Relaxed surfaces of La4O4SeS2 (Amm2)

Miller indices refer to the conventional cell with roughly a = 8.6 Å, b = 4.1 Å, c = 13.0 Å. A slab's termination, or an adsorbate's site, needn't be the most stable one. Unless it was free, the lattice is the bulk crystal's, which may come from another functional.

A (101) slab (12 La, 12 O, 6 S and 3 Se atoms), relaxed in r2SCAN with the first 11 atoms held:
33
Lattice="4.0676 0 0 0 15.5712 0 0 0 25.7209" pbc="T T F"
Se 2.034 8.835 11.388
O 2.034 5.237 11.541
O 0 12.985 11.597
La 0 6.358 12.205
La 2.034 14.042 12.359
S 0 0.883 12.57
La 0 10.891 12.735
La 2.034 3.225 12.813
O 2.034 11.863 13.372
O 0 4.324 13.533
S 2.034 7.515 14.332
Se 0 3.334 7.947
O 2.034 7.649 8.171
O 0 15.302 8.155
La 2.034 0.724 8.691
S 2.034 11.108 8.694
La 0 8.692 8.791
La 2.034 5.565 9.154
La 0 13.212 9.227
O 0 6.484 9.848
O 2.034 14.383 10.01
S 0 2.615 10.12
Se 0 15.063 14.675
O 0 10.8 15.14
O 2.034 2.926 15.247
La 0 3.962 15.847
La 2.034 11.901 15.818
S 2.034 6.418 16.276
La 0 8.837 16.35
La 2.034 0.887 16.62
O 2.034 9.844 16.916
S 0 13.93 16.991
O 0 1.983 17.086

A (100) slab (16 La, 16 O, 8 S and 4 Se atoms), relaxed in r2SCAN:
44
Lattice="4.0676 0 0 0 13.026 0 0 0 32.7026" pbc="T T F"
La 0 0.109 8.025
O 2.034 1.296 8.071
Se 2.034 10.83 8.093
La 0 9.009 9.825
O 2.034 7.875 9.945
O 0 1.137 10.089
La 2.034 2.371 10.122
S 0 4.663 10.64
S 2.034 11.049 11.109
La 2.034 6.703 11.908
O 0 7.982 12.047
O 2.034 1.312 12.19
La 0 13.012 12.218
S 0 4.393 12.777
S 2.034 11.02 13.316
O 2.034 7.573 14.194
O 0 1.033 14.319
La 0 8.867 14.274
La 2.034 2.343 14.351
Se 0 4.007 16.146
La 2.034 6.439 16.279
O 0 7.609 16.302
O 2.034 1.096 16.4
La 0 12.952 16.424
Se 2.034 10.52 16.556
La 2.034 2.354 18.428
O 2.034 7.546 18.383
La 0 8.856 18.352
O 0 1.06 18.509
S 0 4.507 19.387
S 2.034 10.906 19.926
La 2.034 6.499 20.485
O 0 7.825 20.513
O 2.034 1.469 20.655
La 0 0.19 20.795
S 0 4.536 21.594
S 2.034 11.176 22.062
O 2.034 7.65 22.614
La 0 8.884 22.581
O 0 1.362 22.757
La 2.034 2.496 22.878
Se 0 4.317 24.61
O 0 7.809 24.631
La 2.034 6.622 24.678

A (101) slab (24 La, 24 O, 12 S and 6 Se atoms), relaxed in r2SCAN with the first 24 atoms held:
66
Lattice="8.1352 0 0 0 15.5712 0 0 0 26.3453" pbc="T T F"
S 2.034 7.515 11.388
S 6.101 7.515 11.388
Se 0 14.283 12.013
Se 4.068 14.283 12.013
O 2.034 2.862 12.222
O 6.101 2.862 12.222
O 0 10.685 12.165
O 4.068 10.685 12.165
La 2.034 11.806 12.83
La 6.101 11.806 12.83
La 0 3.92 12.984
La 4.068 3.92 12.984
S 2.034 6.332 13.195
S 6.101 6.332 13.195
La 2.034 0.768 13.36
La 6.101 0.768 13.36
La 0 8.673 13.438
La 4.068 8.673 13.438
O 0 1.741 13.996
O 4.068 1.741 13.996
O 2.034 9.772 14.157
O 6.101 9.772 14.157
S 0 12.963 14.957
S 4.068 12.963 14.957
S 0 2.031 7.932
Se 6.098 8.734 8.691
O 8.134 12.95 8.722
O 6.096 5.246 8.817
O 2.038 5.253 8.819
Se 2.037 8.718 8.759
O 4.069 12.988 8.755
La 4.073 6.32 9.307
La 8.129 6.326 9.253
La 2.005 13.893 9.368
La 6.131 13.897 9.366
S 0.001 0.829 9.683
La 4.073 10.84 9.744
La 8.13 10.817 9.756
La 1.981 3.23 9.863
La 6.153 3.223 9.866
S 4.068 0.501 10.262
O 2.032 11.869 10.46
O 6.103 11.873 10.463
O 4.067 4.238 10.632
O 0 4.3 10.676
Se 2.037 4.446 15.579
O 6.089 0.529 15.746
O 2.047 0.562 15.736
O 4.071 8.399 15.833
O 8.129 8.452 15.877
Se 6.107 4.102 16.104
La 0.004 1.556 16.41
La 4.066 1.623 16.388
La 2.101 9.538 16.508
La 6.031 9.547 16.506
S 0.003 11.845 16.812
La 8.125 6.477 17.012
La 2.105 14.086 17.001
La 6.03 14.078 16.994
La 4.072 6.428 17.062
O 0.002 15.129 17.521
O 2.044 7.397 17.574
O 6.087 7.398 17.589
O 4.068 15.197 17.57
S 2.04 3.649 17.711
S 4.064 11.444 17.759

A (013) slab (16 La, 16 O, 8 S and 4 Se atoms), relaxed in r2SCAN with the first 22 atoms held:
44
Lattice="8.5313 0 0 0 8.9245 0 0 0 26.0066" pbc="T T F"
O 0 6.109 10.788
O 4.266 5.895 10.989
Se 0 2.607 11.282
La 0 8.348 11.478
S 3.186 2.236 11.63
S 5.345 2.236 11.63
La 4.266 8.244 11.576
La 2.041 5.184 11.655
La 6.491 5.184 11.655
O 2.099 7.524 12.25
O 6.432 7.524 12.25
O 0 8.89 13.757
O 4.266 8.675 13.958
Se 0 5.388 14.25
La 0 2.204 14.447
La 4.266 2.1 14.544
S 3.186 5.017 14.598
S 5.345 5.017 14.598
La 2.041 7.964 14.624
La 6.491 7.964 14.624
O 2.099 1.381 15.218
O 6.432 1.381 15.218
O 0 3.376 7.893
O 4.266 3.167 8.182
Se 0 8.851 8.418
La 0 5.591 8.553
La 2.014 2.399 8.687
La 6.518 2.399 8.687
La 4.266 5.451 8.69
S 3.19 8.352 8.721
S 5.341 8.352 8.721
O 2.087 4.765 9.296
O 6.444 4.765 9.296
O 0 2.727 16.766
O 4.266 2.515 16.928
Se 0 8.228 17.257
La 4.266 4.899 17.438
La 0 4.977 17.412
La 2.058 1.796 17.493
La 6.473 1.796 17.493
S 3.194 7.785 17.548
S 5.338 7.785 17.548
O 2.083 4.126 18.047
O 6.448 4.126 18.047

A (001) slab (8 La, 8 O, 4 S and 2 Se atoms), relaxed in r2SCAN with the first 7 atoms held:
22
Lattice="4.0676 0 0 0 8.5313 0 0 0 28.1574" pbc="T T F"
La 0 2.041 12.2
La 0 6.491 12.2
Se 2.034 0 13.824
S 2.034 3.186 14.333
S 2.034 5.345 14.333
La 0 0 16.282
La 0 4.266 16.425
S 0 3.21 8.084
S 0 5.321 8.084
La 2.034 0 9.774
La 2.034 4.266 9.912
O 0 0 10.778
O 2.034 2.003 10.946
O 2.034 6.529 10.946
O 0 4.266 11.43
O 2.034 0 17.373
O 0 2.11 17.425
O 0 6.421 17.425
O 2.034 4.266 17.907
La 2.034 1.924 18.704
La 2.034 6.608 18.704
Se 0 0 20.145
